Relaxed structures from a DFT study of these cases:
- solid C7H12Cl3N3Si (SMILES Cl[Si-]1(Cl)(Cl)N2CCC[N+]3=C2N1CCC3); molecular crystal, 4 formula units per primitive cell
- gaseous C7H12Cl3N3Si (SMILES Cl[Si-]1(Cl)(Cl)N2CCC[N+]3=C2N1CCC3); 4 formula units per primitive cell

They can include metastable forms, forms that only their symmetry keeps from distorting, and reference structures, such as a clean host or a free molecule. Many lattices were held, and may come from another functional.

The crystal (C7H12Cl3N3Si), relaxed in rev-vdW-DF2 with the lattice free:
{"group": "P2_1/c", "cell": {"a": 10.538, "b": 8.07, "c": 15.53, "beta": 121.08}, "sites": [["C", "4e", 0.1549, 0.1652, 0.9481], ["C", "4e", 0.2009, 0.6212, 0.5266], ["C", "4e", 0.2203, 0.0655, 0.0461], ["C", "4e", 0.262, 0.5614, 0.4012], ["C", "4e", 0.2919, 0.6557, 0.9529], ["C", "4e", 0.332, 0.7482, 0.8126], ["C", "4e", 0.393, 0.646, 0.9094], ["Cl", "4e", 0.098, 0.1449, 0.2393], ["Cl", "4e", 0.1075, 0.0347, 0.6286], ["Cl", "4e", 0.4237, 0.2295, 0.8005], ["H", "4e", 0.0324, 0.157, 0.9049], ["H", "4e", 0.0828, 0.6578, 0.4872], ["H", "4e", 0.1679, 0.1031, 0.0886], ["H", "4e", 0.1836, 0.2027, 0.4642], ["H", "4e", 0.185, 0.5932, 0.9029], ["H", "4e", 0.2308, 0.6891, 0.751], ["H", "4e", 0.2594, 0.6907, 0.5978], ["H", "4e", 0.3398, 0.0928, 0.0937], ["H", "4e", 0.3438, 0.5959, 0.0273], ["H", "4e", 0.4035, 0.5158, 0.893], ["H", "4e", 0.4143, 0.7455, 0.2892], ["H", "4e", 0.4959, 0.1929, 0.5342], ["N", "4e", 0.2152, 0.0987, 0.8895], ["N", "4e", 0.2642, 0.6703, 0.4657], ["N", "4e", 0.2996, 0.586, 0.3322], ["Si", "4e", 0.2265, 0.125, 0.7784]]}

A free molecule (7 C, 3 Cl, 12 H, 3 N and 1 Si atoms), relaxed in rev-vdW-DF2:
26
pbc="F F F"
H 1.055 1.078 -2.27
H 0.905 2.568 -1.301
H 2.229 1.893 0.651
H 2.704 0.285 0.045
H -2.754 0.342 -1.869
H -1.364 -0.28 -2.783
H 1.807 -1.879 1.505
H 0.746 -1.51 2.882
H -1.129 2.161 -2.753
H -1.51 2.24 -1.017
H 0.977 0.909 2.52
H 2.617 0.217 2.513
Cl -1.377 -3.468 2.093
Cl -1.422 -3.416 -1.079
Cl -3.506 -1.438 0.921
C -0.186 -0.207 0.006
N 0.665 0.808 -0.205
N -1.255 -0.52 -0.698
N -0.1 -1.111 1.015
C 0.488 1.559 -1.449
C 1.905 0.843 0.573
C -1.656 0.249 -1.856
C 1.059 -1.159 1.888
C -1.005 1.639 -1.792
C 1.663 0.249 1.965
Si -1.554 -2.051 0.496
